Relaxed structures from a DFT study of an adlayer of CH3C on Hf/N-terminated HfN(100)

They can include metastable forms and reference structures, such as a clean host or a free molecule. Learned potentials proposed many of the starting structures, and made any amorphous part.

A slab (C12H18Hf40N40), relaxed in rev-vdW-DF2 with the first 40 atoms held:
110
Lattice="10.1277 0 0 0 10.1277 0 0 0 22.5" pbc="T T F"
N 0.01 0 6
Hf 5.074 0 6
N 3.048 1.013 6
Hf 8.112 1.013 6
Hf 1.023 2.026 6
N 6.087 2.026 6
Hf 4.061 3.038 6
N 9.125 3.038 6
N 2.035 4.051 6
Hf 7.099 4.051 6
Hf 0.01 5.064 6
N 5.074 5.064 6
Hf 3.048 6.077 6
N 8.112 6.077 6
N 1.023 7.089 6
Hf 6.087 7.089 6
N 4.061 8.102 6
Hf 9.125 8.102 6
Hf 2.035 9.115 6
N 7.099 9.115 6
Hf 0.01 0 8.265
N 5.074 0 8.265
Hf 3.048 1.013 8.265
N 8.112 1.013 8.265
N 1.023 2.026 8.265
Hf 6.087 2.026 8.265
N 4.061 3.038 8.265
Hf 9.125 3.038 8.265
Hf 2.035 4.051 8.265
N 7.099 4.051 8.265
N 0.01 5.064 8.265
Hf 5.074 5.064 8.265
N 3.048 6.077 8.265
Hf 8.112 6.077 8.265
Hf 1.023 7.089 8.265
N 6.087 7.089 8.265
Hf 4.061 8.102 8.265
N 9.125 8.102 8.265
N 2.035 9.115 8.265
Hf 7.099 9.115 8.265
Hf 1.024 2.04 10.449
Hf 6.088 7.104 10.449
Hf 5.103 0.002 10.498
Hf 4.069 3.041 10.494
Hf 7.098 4.032 10.484
Hf 0.039 5.066 10.499
Hf 9.133 8.105 10.494
Hf 2.034 9.095 10.485
N 0.012 0.011 10.598
N 3.047 1.011 10.605
Hf 8.111 1.028 10.555
N 9.123 3.046 10.599
N 2.048 4.059 10.614
N 5.076 5.075 10.599
Hf 3.047 6.092 10.555
N 8.111 6.075 10.605
N 4.059 8.109 10.599
N 7.112 9.123 10.614
N 6.09 2.027 10.652
N 1.026 7.091 10.653
N 1.061 2.063 12.643
N 6.125 7.128 12.644
N 4.981 0.004 12.703
N 4.122 3.212 12.686
N 10.045 5.068 12.704
N 9.185 8.275 12.685
Hf 0.1 0.123 12.779
Hf 2.964 1.02 12.773
N 8.004 1.067 12.773
Hf 9.175 3.033 12.801
N 7.086 4.045 12.844
Hf 5.164 5.186 12.779
N 2.939 6.131 12.774
Hf 8.028 6.084 12.773
Hf 4.11 8.097 12.801
N 2.022 9.109 12.843
Hf 5.945 1.994 12.904
Hf 2.052 3.963 12.896
Hf 0.88 7.058 12.905
Hf 7.116 9.027 12.896
C 3.814 2.628 14.018
C 8.879 7.692 14.017
C 8.776 1.178 14.059
C 0.466 4.88 14.08
C 3.712 6.242 14.058
C 5.531 9.947 14.08
H 8.586 4.793 15.083
H 3.523 9.835 15.078
H 5.694 2.788 15.248
C 4.631 3.161 15.179
H 4.707 4.27 15.201
H 0.636 7.85 15.238
C 9.7 8.223 15.175
H 9.776 9.332 15.2
C 9.676 4.869 15.305
C 4.611 9.931 15.303
C 8.133 1.16 15.43
C 3.07 6.227 15.43
H 7.354 1.932 15.593
H 2.29 6.999 15.592
H 7.68 0.195 15.725
H 2.615 5.262 15.726
H 4.704 0.697 15.941
H 9.907 3.995 15.937
H 9.787 5.756 15.949
H 4.854 9.065 15.942
H 4.178 2.849 16.132
H 9.252 7.909 16.13
H 8.93 1.386 16.159
H 3.866 6.453 16.159

A slab (C12H18Hf40N40), relaxed in rev-vdW-DF2 with the first 40 atoms held:
110
Lattice="10.1277 0 0 0 10.1277 0 0 0 22.5" pbc="T T F"
N 0.01 0 6
Hf 5.074 0 6
N 3.048 1.013 6
Hf 8.112 1.013 6
Hf 1.023 2.026 6
N 6.087 2.026 6
Hf 4.061 3.038 6
N 9.125 3.038 6
N 2.035 4.051 6
Hf 7.099 4.051 6
Hf 0.01 5.064 6
N 5.074 5.064 6
Hf 3.048 6.077 6
N 8.112 6.077 6
N 1.023 7.089 6
Hf 6.087 7.089 6
N 4.061 8.102 6
Hf 9.125 8.102 6
Hf 2.035 9.115 6
N 7.099 9.115 6
Hf 0.01 0 8.265
N 5.074 0 8.265
Hf 3.048 1.013 8.265
N 8.112 1.013 8.265
N 1.023 2.026 8.265
Hf 6.087 2.026 8.265
N 4.061 3.038 8.265
Hf 9.125 3.038 8.265
Hf 2.035 4.051 8.265
N 7.099 4.051 8.265
N 0.01 5.064 8.265
Hf 5.074 5.064 8.265
N 3.048 6.077 8.265
Hf 8.112 6.077 8.265
Hf 1.023 7.089 8.265
N 6.087 7.089 8.265
Hf 4.061 8.102 8.265
N 9.125 8.102 8.265
N 2.035 9.115 8.265
Hf 7.099 9.115 8.265
Hf 5.051 0.003 10.454
Hf 8.13 1.025 10.483
Hf 1.033 2.039 10.537
Hf 4.059 3.06 10.544
Hf 7.095 4.068 10.485
Hf 0.015 5.075 10.463
Hf 3.045 6.077 10.511
Hf 6.054 7.067 10.491
Hf 9.152 8.107 10.468
Hf 2.053 9.126 10.55
N 0.005 -0.001 10.63
N 3.05 1.023 10.616
N 6.092 2.028 10.594
N 9.132 3.041 10.595
N 2.032 4.055 10.624
N 5.086 5.06 10.639
N 8.1 6.081 10.59
N 1.024 7.097 10.631
N 4.056 8.113 10.61
N 7.088 9.111 10.57
N 8.992 8.112 12.638
N 7.132 3.966 12.705
N 10.074 5.123 12.666
N 3.171 6.057 12.652
Hf 7.004 9.121 12.666
N 5.105 10.085 12.672
N 8.127 0.994 12.843
N 1.007 1.9 12.772
Hf 6.122 1.908 12.767
Hf 9.16 3.086 12.784
N 3.901 3.151 12.797
Hf 8.127 6.097 12.793
N 6.044 7.114 12.768
N 1.974 9.098 12.783
Hf 10.068 10.061 12.811
Hf 3.182 1.035 12.878
Hf 1.898 4.176 12.896
Hf 5.197 4.989 12.925
Hf 0.955 7.044 12.929
Hf 4.034 8.128 12.851
C 4.583 2.722 14.049
C 2.638 6.107 14.047
C 0.889 2.643 14.073
C 7.192 4.591 14.076
C 9.486 8.154 14.051
C 2.627 9.452 14.122
H 4.564 5.495 15.107
C 3.707 6.223 15.132
H 7.726 9.121 15.083
H 4.191 7.231 15.24
C 8.435 8.25 15.163
H 10.027 1.088 15.327
H 8.476 3.214 15.293
C 7.46 3.667 15.253
H 7.811 7.351 15.343
C 0.681 1.887 15.364
H 6.733 2.833 15.351
C 3.971 2.961 15.422
H 3.062 3.591 15.393
C 2.062 9.015 15.46
H 1.923 7.926 15.563
H 1.098 9.469 15.738
H 1.592 1.415 15.767
H 3.682 2.016 15.915
H 0.331 2.6 16.13
H 4.696 3.443 16.102
H 3.249 6.032 16.116
H 8.966 8.441 16.11
H 7.394 4.26 16.181
H 2.791 9.335 16.226

A slab (C14H21Hf40N40), relaxed in rev-vdW-DF2 with the first 40 atoms held:
115
Lattice="10.1277 0 0 0 10.1277 0 0 0 22.5" pbc="T T F"
N 0.01 0 6
Hf 5.074 0 6
N 3.048 1.013 6
Hf 8.112 1.013 6
Hf 1.023 2.026 6
N 6.087 2.026 6
Hf 4.061 3.038 6
N 9.125 3.038 6
N 2.035 4.051 6
Hf 7.099 4.051 6
Hf 0.01 5.064 6
N 5.074 5.064 6
Hf 3.048 6.077 6
N 8.112 6.077 6
N 1.023 7.089 6
Hf 6.087 7.089 6
N 4.061 8.102 6
Hf 9.125 8.102 6
Hf 2.035 9.115 6
N 7.099 9.115 6
Hf 0.01 0 8.265
N 5.074 0 8.265
Hf 3.048 1.013 8.265
N 8.112 1.013 8.265
N 1.023 2.026 8.265
Hf 6.087 2.026 8.265
N 4.061 3.038 8.265
Hf 9.125 3.038 8.265
Hf 2.035 4.051 8.265
N 7.099 4.051 8.265
N 0.01 5.064 8.265
Hf 5.074 5.064 8.265
N 3.048 6.077 8.265
Hf 8.112 6.077 8.265
Hf 1.023 7.089 8.265
N 6.087 7.089 8.265
Hf 4.061 8.102 8.265
N 9.125 8.102 8.265
N 2.035 9.115 8.265
Hf 7.099 9.115 8.265
Hf 0.021 5.054 10.44
Hf 5.074 0.021 10.46
Hf 8.146 1.004 10.516
Hf 1.018 2.015 10.532
Hf 4.077 3.059 10.511
Hf 7.114 4.064 10.533
Hf 3.051 6.072 10.485
Hf 6.081 7.072 10.483
Hf 9.148 8.086 10.489
Hf 2.041 9.127 10.538
N 3.055 1.017 10.63
N 6.091 2.038 10.601
N 9.128 3.032 10.592
N 2.045 4.043 10.594
N 5.085 5.065 10.638
N 8.11 6.081 10.586
N 1.035 7.09 10.604
N 4.064 8.117 10.604
N 7.093 9.114 10.583
N 0.006 10.114 10.658
N 0.043 5.077 12.578
N 5.128 0.085 12.742
N 8.098 1.112 12.704
N 3.983 3.026 12.739
N 7.017 4.144 12.745
N 3.114 6.231 12.659
N 8.993 8.072 12.696
Hf 7.006 9.122 12.735
N 0.957 1.835 12.792
Hf 6.093 2.039 12.814
Hf 8.188 6.038 12.783
N 6.072 7.092 12.838
Hf 4.123 8.234 12.789
N 1.94 9.081 12.76
Hf 3.079 0.999 12.859
Hf 9.23 3.128 12.856
Hf 1.965 4.082 12.878
Hf 4.953 5.086 12.918
Hf 1.033 6.965 12.883
Hf 10.031 9.972 12.921
C 8.186 0.42 14.036
C 2.772 5.752 14.042
C 1.007 2.599 14.102
C 4.683 3.138 14.072
C 7.754 4.128 14.059
C 9.512 7.722 14.054
C 2.629 9.336 14.088
H 6.528 1.439 15.168
H 4.708 5.723 15.19
C 3.694 6.214 15.154
H 3.888 7.311 15.195
H 7.593 7.897 15.187
C 7.585 1.088 15.266
C 8.696 7.89 15.326
H 10.123 1.159 15.428
H 3.589 1.75 15.431
C 0.783 1.938 15.44
C 3.959 2.797 15.359
C 7.157 4.489 15.398
H 6.645 5.474 15.446
C 1.974 8.968 15.412
H 3.103 3.455 15.595
H 1.794 7.885 15.552
H 1.01 9.459 15.627
H 8.152 1.952 15.652
H 6.457 3.749 15.817
H 1.68 1.477 15.886
H 8.939 8.807 15.891
H 8.912 7.04 15.994
H 7.534 0.335 16.071
H 0.449 2.717 16.146
H 8.005 4.565 16.101
H 3.252 5.935 16.124
H 4.687 2.887 16.185
H 2.666 9.29 16.209

A slab (C14H21Hf40N40), relaxed in rev-vdW-DF2 with the first 40 atoms held:
115
Lattice="10.1277 0 0 0 10.1277 0 0 0 22.5" pbc="T T F"
N 0.01 0 6
Hf 5.074 0 6
N 3.048 1.013 6
Hf 8.112 1.013 6
Hf 1.023 2.026 6
N 6.087 2.026 6
Hf 4.061 3.038 6
N 9.125 3.038 6
N 2.035 4.051 6
Hf 7.099 4.051 6
Hf 0.01 5.064 6
N 5.074 5.064 6
Hf 3.048 6.077 6
N 8.112 6.077 6
N 1.023 7.089 6
Hf 6.087 7.089 6
N 4.061 8.102 6
Hf 9.125 8.102 6
Hf 2.035 9.115 6
N 7.099 9.115 6
Hf 0.01 0 8.265
N 5.074 0 8.265
Hf 3.048 1.013 8.265
N 8.112 1.013 8.265
N 1.023 2.026 8.265
Hf 6.087 2.026 8.265
N 4.061 3.038 8.265
Hf 9.125 3.038 8.265
Hf 2.035 4.051 8.265
N 7.099 4.051 8.265
N 0.01 5.064 8.265
Hf 5.074 5.064 8.265
N 3.048 6.077 8.265
Hf 8.112 6.077 8.265
Hf 1.023 7.089 8.265
N 6.087 7.089 8.265
Hf 4.061 8.102 8.265
N 9.125 8.102 8.265
N 2.035 9.115 8.265
Hf 7.099 9.115 8.265
Hf 4.05 3.047 10.44
Hf 5.051 0.016 10.489
Hf 8.119 1.03 10.483
Hf 1.021 2.03 10.484
Hf 7.085 4.039 10.532
Hf 10.122 5.043 10.511
Hf 3.053 6.088 10.531
Hf 6.053 7.099 10.516
Hf 9.126 8.081 10.46
Hf 2.031 9.103 10.538
N 3.037 1.012 10.605
N 6.09 2.021 10.586
N 9.114 3.037 10.638
N 2.026 4.059 10.594
N 5.071 5.07 10.592
N 8.108 6.064 10.601
N 1.017 7.085 10.63
N 7.106 9.116 10.583
N 0.008 10.112 10.604
N 4.066 8.116 10.658
N 4.027 3.025 12.578
N 5.206 0.03 12.696
N 0.957 1.872 12.657
N 7.181 3.961 12.745
N 0.088 5.075 12.738
N 6.101 6.99 12.706
N 9.074 8.018 12.741
Hf 7.195 9.109 12.735
N 8.127 1.011 12.839
Hf 6.011 2.063 12.783
Hf 8.107 6.064 12.814
N 3.118 6.269 12.788
N 2.131 9.148 12.762
Hf 10.078 9.997 12.79
Hf 3.039 1.137 12.883
Hf 9.245 3.017 12.917
Hf 2.104 4.019 12.878
Hf 4.967 4.973 12.853
Hf 0.997 7.099 12.862
Hf 4.171 8.259 12.922
C 1.299 2.345 14.042
C 6.019 7.686 14.036
C 4.688 0.379 14.054
C 6.443 3.973 14.059
C 9.518 4.964 14.073
C 3.053 5.51 14.098
C 1.442 8.891 14.09
H 6.611 0.21 15.181
H 0.171 0.79 15.191
C 0.373 1.886 15.151
H 9.49 2.383 15.187
H 7.668 6.657 15.174
C 5.508 0.214 15.325
C 6.612 7.014 15.268
C 7.04 3.616 15.399
C 0.114 5.302 15.361
C 3.291 6.17 15.434
H 0.49 6.346 15.433
H 4.074 6.954 15.411
C 2.091 9.264 15.415
H 7.554 2.634 15.45
H 2.268 0.22 15.551
H 0.967 4.639 15.597
H 3.055 8.776 15.635
H 6.039 6.153 15.652
H 7.738 4.36 15.815
H 2.397 6.625 15.891
H 5.269 9.425 15.891
H 5.293 1.065 15.993
H 0.814 2.16 16.122
H 6.192 3.541 16.102
H 3.639 5.394 16.136
H 6.664 7.766 16.074
H 9.512 5.215 16.185
H 1.396 8.944 16.211

A slab (C14H21Hf40N40), relaxed in rev-vdW-DF2 with the first 40 atoms held:
115
Lattice="10.1277 0 0 0 10.1277 0 0 0 22.5" pbc="T T F"
N 0.01 0 6
Hf 5.074 0 6
N 3.048 1.013 6
Hf 8.112 1.013 6
Hf 1.023 2.026 6
N 6.087 2.026 6
Hf 4.061 3.038 6
N 9.125 3.038 6
N 2.035 4.051 6
Hf 7.099 4.051 6
Hf 0.01 5.064 6
N 5.074 5.064 6
Hf 3.048 6.077 6
N 8.112 6.077 6
N 1.023 7.089 6
Hf 6.087 7.089 6
N 4.061 8.102 6
Hf 9.125 8.102 6
Hf 2.035 9.115 6
N 7.099 9.115 6
Hf 0.01 0 8.265
N 5.074 0 8.265
Hf 3.048 1.013 8.265
N 8.112 1.013 8.265
N 1.023 2.026 8.265
Hf 6.087 2.026 8.265
N 4.061 3.038 8.265
Hf 9.125 3.038 8.265
Hf 2.035 4.051 8.265
N 7.099 4.051 8.265
N 0.01 5.064 8.265
Hf 5.074 5.064 8.265
N 3.048 6.077 8.265
Hf 8.112 6.077 8.265
Hf 1.023 7.089 8.265
N 6.087 7.089 8.265
Hf 4.061 8.102 8.265
N 9.125 8.102 8.265
N 2.035 9.115 8.265
Hf 7.099 9.115 8.265
Hf 5.085 10.118 10.44
Hf 8.114 1.008 10.485
Hf 1.016 2.009 10.484
Hf 4.084 3.023 10.49
Hf 7.105 4.063 10.537
Hf 0.01 5.085 10.46
Hf 3.082 6.068 10.515
Hf 6.082 7.079 10.532
Hf 9.141 8.124 10.511
Hf 2.05 9.128 10.531
N 0.021 0.001 10.639
N 3.046 1.018 10.586
N 6.098 2.026 10.604
N 9.127 3.053 10.604
N 2.029 4.05 10.583
N 8.118 6.081 10.629
N 1.027 7.102 10.6
N 4.064 8.096 10.592
N 7.108 9.107 10.594
N 5.07 5.051 10.658
N 5.106 0.013 12.577
N 8.177 1.169 12.661
N 3.929 3.009 12.696
Hf 1.942 4.059 12.736
N 0.065 5.151 12.742
N 3.033 6.175 12.703
N 9.047 8.089 12.738
N 1.951 9.21 12.743
Hf 3.124 0.974 12.782
N 1.008 2.029 12.838
Hf 9.187 3.171 12.788
N 7.003 4.017 12.759
N 6.021 6.9 12.794
Hf 1.029 7.106 12.814
Hf 10.015 0.024 12.919
Hf 6.096 1.901 12.883
Hf 4.967 4.909 12.921
Hf 8.142 6.062 12.858
Hf 4.165 8.191 12.856
Hf 7.028 9.145 12.878
C 7.833 0.689 14.043
C 3.125 5.485 14.036
C 4.446 2.657 14.054
C 7.692 4.271 14.087
C 6.066 7.668 14.104
C 9.745 8.205 14.072
C 2.686 9.187 14.057
H 9.767 0.665 15.194
C 8.752 1.152 15.156
H 8.941 2.25 15.197
H 2.528 2.835 15.187
H 1.46 6.498 15.165
C 3.631 2.828 15.326
C 2.518 6.152 15.265
H 1.593 0.426 15.436
C 7.034 3.911 15.411
H 5.056 6.232 15.434
H 8.651 6.803 15.413
C 5.843 7.01 15.444
C 9.023 7.85 15.356
C 2.09 9.561 15.393
H 6.854 2.829 15.557
H 6.069 4.403 15.62
H 8.168 8.506 15.6
H 3.081 7.019 15.652
H 1.374 8.832 15.807
H 3.876 3.745 15.889
H 6.741 6.552 15.892
H 3.847 1.978 15.995
H 8.307 0.873 16.125
H 2.47 5.4 16.07
H 5.509 7.793 16.146
H 2.934 9.623 16.101
H 7.723 4.239 16.209
H 9.751 7.927 16.182

A slab (C14H21Hf40N40), relaxed in rev-vdW-DF2 with the first 40 atoms held:
115
Lattice="10.1277 0 0 0 10.1277 0 0 0 22.5" pbc="T T F"
N 0.01 0 6
Hf 5.074 0 6
N 3.048 1.013 6
Hf 8.112 1.013 6
Hf 1.023 2.026 6
N 6.087 2.026 6
Hf 4.061 3.038 6
N 9.125 3.038 6
N 2.035 4.051 6
Hf 7.099 4.051 6
Hf 0.01 5.064 6
N 5.074 5.064 6
Hf 3.048 6.077 6
N 8.112 6.077 6
N 1.023 7.089 6
Hf 6.087 7.089 6
N 4.061 8.102 6
Hf 9.125 8.102 6
Hf 2.035 9.115 6
N 7.099 9.115 6
Hf 0.01 0 8.265
N 5.074 0 8.265
Hf 3.048 1.013 8.265
N 8.112 1.013 8.265
N 1.023 2.026 8.265
Hf 6.087 2.026 8.265
N 4.061 3.038 8.265
Hf 9.125 3.038 8.265
Hf 2.035 4.051 8.265
N 7.099 4.051 8.265
N 0.01 5.064 8.265
Hf 5.074 5.064 8.265
N 3.048 6.077 8.265
Hf 8.112 6.077 8.265
Hf 1.023 7.089 8.265
N 6.087 7.089 8.265
Hf 4.061 8.102 8.265
N 9.125 8.102 8.265
N 2.035 9.115 8.265
Hf 7.099 9.115 8.265
Hf 4.043 3.044 10.445
Hf 8.146 1.005 10.512
Hf 0.999 2.022 10.543
Hf 7.077 4.041 10.512
Hf 10.118 5.037 10.525
Hf 3.041 6.05 10.533
Hf 6.064 7.074 10.474
Hf 9.146 8.113 10.469
Hf 2.014 9.1 10.498
Hf 5.08 10.118 10.46
N 3.041 1.006 10.603
N 6.079 2.017 10.576
N 9.101 3.048 10.64
N 2.022 4.044 10.601
N 5.057 5.072 10.62
N 8.115 6.081 10.582
N 1.026 7.082 10.625
N 4.066 8.099 10.616
N 7.106 9.12 10.59
N 0.019 10.119 10.623
N 4.06 3.012 12.631
N 6.169 7.195 12.613
N 8.066 1.087 12.739
N 7.017 4.201 12.724
N 0.062 5.093 12.728
Hf 8.124 6.164 12.746
N 9.148 8.066 12.701
N 2.142 9.137 12.692
Hf 3.113 1.046 12.795
Hf 5.969 2.009 12.75
N 0.816 2.073 12.778
N 3.076 6.183 12.797
Hf 4.155 8.153 12.798
Hf 7.192 9.172 12.763
N 5.107 0.006 12.871
Hf 8.93 3.108 12.923
Hf 2.085 3.923 12.868
Hf 4.99 5.021 12.906
Hf 1.03 7.088 12.857
Hf 0.07 10.056 12.96
C 6.818 3.511 14.028
C 5.732 6.878 13.985
C 8.39 0.471 14.084
C 1.595 1.953 14.053
C 9.495 4.921 14.055
C 2.935 5.442 14.106
C 1.67 8.797 14.089
C 6.525 7.549 15.116
H 6.489 8.666 15.133
H 7.6 7.273 15.218
H 3.625 8.745 15.221
C 2.609 9.213 15.212
H 2.77 0.186 15.275
C 10.116 5.464 15.33
H 0.3 6.536 15.306
C 7.752 0.908 15.39
H 6.653 1.072 15.364
C 0.904 2.057 15.398
H 0.06 2.778 15.402
C 6.77 4.213 15.372
H 7.48 5.046 15.469
C 3.154 6.037 15.477
H 4.06 6.653 15.566
H 5.773 4.601 15.657
H 0.858 4.894 15.692
H 0.503 1.096 15.774
H 8.191 1.813 15.844
H 2.312 6.634 15.866
H 7.929 0.092 16.113
H 1.631 2.42 16.143
H 7.031 3.474 16.148
H 9.35 5.42 16.122
H 6.075 7.262 16.082
H 3.274 5.186 16.171
H 2.17 8.916 16.178

A slab (C16H24Hf40N40), relaxed in rev-vdW-DF2 with the first 40 atoms held:
120
Lattice="10.1277 0 0 0 10.1277 0 0 0 22.5" pbc="T T F"
N 0.01 0 6
Hf 5.074 0 6
N 3.048 1.013 6
Hf 8.112 1.013 6
Hf 1.023 2.026 6
N 6.087 2.026 6
Hf 4.061 3.038 6
N 9.125 3.038 6
N 2.035 4.051 6
Hf 7.099 4.051 6
Hf 0.01 5.064 6
N 5.074 5.064 6
Hf 3.048 6.077 6
N 8.112 6.077 6
N 1.023 7.089 6
Hf 6.087 7.089 6
N 4.061 8.102 6
Hf 9.125 8.102 6
Hf 2.035 9.115 6
N 7.099 9.115 6
Hf 0.01 0 8.265
N 5.074 0 8.265
Hf 3.048 1.013 8.265
N 8.112 1.013 8.265
N 1.023 2.026 8.265
Hf 6.087 2.026 8.265
N 4.061 3.038 8.265
Hf 9.125 3.038 8.265
Hf 2.035 4.051 8.265
N 7.099 4.051 8.265
N 0.01 5.064 8.265
Hf 5.074 5.064 8.265
N 3.048 6.077 8.265
Hf 8.112 6.077 8.265
Hf 1.023 7.089 8.265
N 6.087 7.089 8.265
Hf 4.061 8.102 8.265
N 9.125 8.102 8.265
N 2.035 9.115 8.265
Hf 7.099 9.115 8.265
Hf 4.055 3.049 10.424
Hf 5.069 0.017 10.511
Hf 1.004 2.016 10.508
Hf 7.078 4.022 10.533
Hf 10.119 5.04 10.487
Hf 3.06 6.089 10.51
Hf 6.06 7.105 10.501
Hf 9.117 8.088 10.453
Hf 2.023 9.113 10.512
N 3.034 1.015 10.596
Hf 8.117 1.004 10.551
N 6.09 2.018 10.611
N 2.027 4.059 10.563
N 5.08 5.073 10.588
N 8.104 6.055 10.579
N 1.023 7.083 10.611
N 7.098 9.117 10.617
N 0.004 10.115 10.609
N 9.113 3.03 10.65
N 4.064 8.12 10.652
N 4.049 3.076 12.561
N 5.201 0.019 12.745
N 7.164 3.974 12.738
N 0.096 5.056 12.705
N 6.133 7.024 12.71
N 9.1 7.951 12.669
N 8.05 1.103 12.847
Hf 3.021 1.187 12.833
N 0.914 1.844 12.76
Hf 5.935 2.096 12.836
Hf 2.136 4.059 12.831
Hf 8.108 6.046 12.767
N 3.137 6.26 12.758
Hf 1.009 7.038 12.839
Hf 7.2 9.068 12.835
N 2.098 9.224 12.767
Hf 9.25 3.057 12.91
Hf 4.996 5.018 12.857
Hf 4.069 8.273 12.916
Hf 10.108 9.905 12.862
C 1.4 2.467 14.045
C 9.526 4.998 14.046
C 5.868 7.656 14.043
C 4.598 0.421 14.064
C 8.459 0.375 14.13
C 6.464 3.98 14.085
C 3.055 5.526 14.08
C 1.591 8.678 14.093
H 7.598 6.785 15.164
C 0.112 5.394 15.321
C 6.522 7.066 15.28
H 2.374 0.117 15.435
C 0.873 2.093 15.408
H 8.101 3.257 15.406
C 7.179 3.861 15.413
C 3.279 6.159 15.432
H 0.437 6.458 15.373
H 3.999 6.997 15.421
H 6.088 9.717 15.449
C 5.057 10.068 15.423
C 8.028 0.799 15.513
H 0.487 1.071 15.484
C 1.94 9.235 15.456
H 7.053 1.301 15.557
H 0.992 4.776 15.564
H 6.011 6.177 15.685
H 0.066 2.77 15.755
H 4.451 9.24 15.828
H 7.466 4.819 15.871
H 2.362 6.527 15.92
H 8.739 1.456 16.038
H 2.65 8.603 16.015
H 4.955 0.771 16.145
H 1.686 2.208 16.145
H 6.49 3.37 16.121
H 9.515 5.29 16.146
H 3.696 5.384 16.097
H 6.524 7.823 16.08
H 1.029 9.272 16.078
H 7.957 10.023 16.143

A slab (C16H24Hf40N40), relaxed in rev-vdW-DF2 with the first 40 atoms held:
120
Lattice="10.1277 0 0 0 10.1277 0 0 0 22.5" pbc="T T F"
N 0.01 0 6
Hf 5.074 0 6
N 3.048 1.013 6
Hf 8.112 1.013 6
Hf 1.023 2.026 6
N 6.087 2.026 6
Hf 4.061 3.038 6
N 9.125 3.038 6
N 2.035 4.051 6
Hf 7.099 4.051 6
Hf 0.01 5.064 6
N 5.074 5.064 6
Hf 3.048 6.077 6
N 8.112 6.077 6
N 1.023 7.089 6
Hf 6.087 7.089 6
N 4.061 8.102 6
Hf 9.125 8.102 6
Hf 2.035 9.115 6
N 7.099 9.115 6
Hf 0.01 0 8.265
N 5.074 0 8.265
Hf 3.048 1.013 8.265
N 8.112 1.013 8.265
N 1.023 2.026 8.265
Hf 6.087 2.026 8.265
N 4.061 3.038 8.265
Hf 9.125 3.038 8.265
Hf 2.035 4.051 8.265
N 7.099 4.051 8.265
N 0.01 5.064 8.265
Hf 5.074 5.064 8.265
N 3.048 6.077 8.265
Hf 8.112 6.077 8.265
Hf 1.023 7.089 8.265
N 6.087 7.089 8.265
Hf 4.061 8.102 8.265
N 9.125 8.102 8.265
N 2.035 9.115 8.265
Hf 7.099 9.115 8.265
Hf 5.075 0.007 10.431
Hf 8.086 0.992 10.463
Hf 1.024 2.006 10.471
Hf 4.067 3.032 10.522
Hf 7.072 4.062 10.528
Hf 0.011 5.076 10.524
Hf 3.052 6.078 10.502
Hf 6.103 7.089 10.524
Hf 9.14 8.083 10.545
Hf 2.031 9.111 10.489
N 3.048 1.028 10.562
N 6.081 2.031 10.604
N 9.117 3.033 10.576
N 2.04 4.052 10.64
N 5.072 5.062 10.632
N 8.118 6.066 10.641
N 4.068 8.102 10.572
N 7.108 9.107 10.596
N 0.003 10.122 10.62
N 1.029 7.101 10.65
N 5.11 0.046 12.566
N 8.13 1.111 12.621
Hf 9.193 2.995 12.729
N 7.085 3.946 12.738
N 3.141 6.254 12.737
N 6.188 7.034 12.727
N 1.907 9.244 12.689
Hf 3.072 0.972 12.778
N 1.032 1.948 12.767
N 4.029 3.101 12.751
N 0.121 5.245 12.761
N 9.029 8.03 12.812
Hf 4.155 8.253 12.828
Hf 6.04 1.949 12.936
Hf 1.93 3.978 12.874
Hf 4.994 5.121 12.891
Hf 8.146 5.915 12.898
Hf 1.177 7.195 12.939
Hf 7.009 9.159 12.855
Hf 9.998 10.126 12.89
C 7.818 0.717 14.033
C 9.861 4.562 14.019
C 2.848 5.589 14.049
C 2.598 9.078 14.01
C 4.142 2.353 14.096
C 6.707 4.515 14.076
C 5.82 7.63 14.075
C 9.769 8.207 14.126
H 9.167 2.241 15.047
H 9.79 0.579 15.13
C 8.838 1.179 15.071
H 1.698 0.527 15.311
C 2.128 9.632 15.34
C 3.812 2.979 15.431
C 7.006 3.796 15.372
C 0.093 5.069 15.398
H 0.384 6.127 15.408
C 3.007 6.321 15.376
C 6.171 7.019 15.418
H 3.783 7.096 15.357
H 8.096 8.768 15.446
H 6.509 2.809 15.483
H 7.181 6.595 15.503
C 9.056 8.221 15.46
H 2.75 3.267 15.581
H 8.072 3.647 15.58
H 4.416 3.864 15.694
H 2.098 6.829 15.745
H 5.489 6.222 15.753
H 0.919 4.504 15.868
H 8.868 7.23 15.9
H 1.413 8.989 15.878
H 3.026 9.711 15.975
H 8.405 1.042 16.075
H 9.358 4.97 16.079
H 4.021 2.204 16.189
H 6.613 4.416 16.194
H 3.263 5.585 16.157
H 6.104 7.83 16.163
H 9.695 8.735 16.196
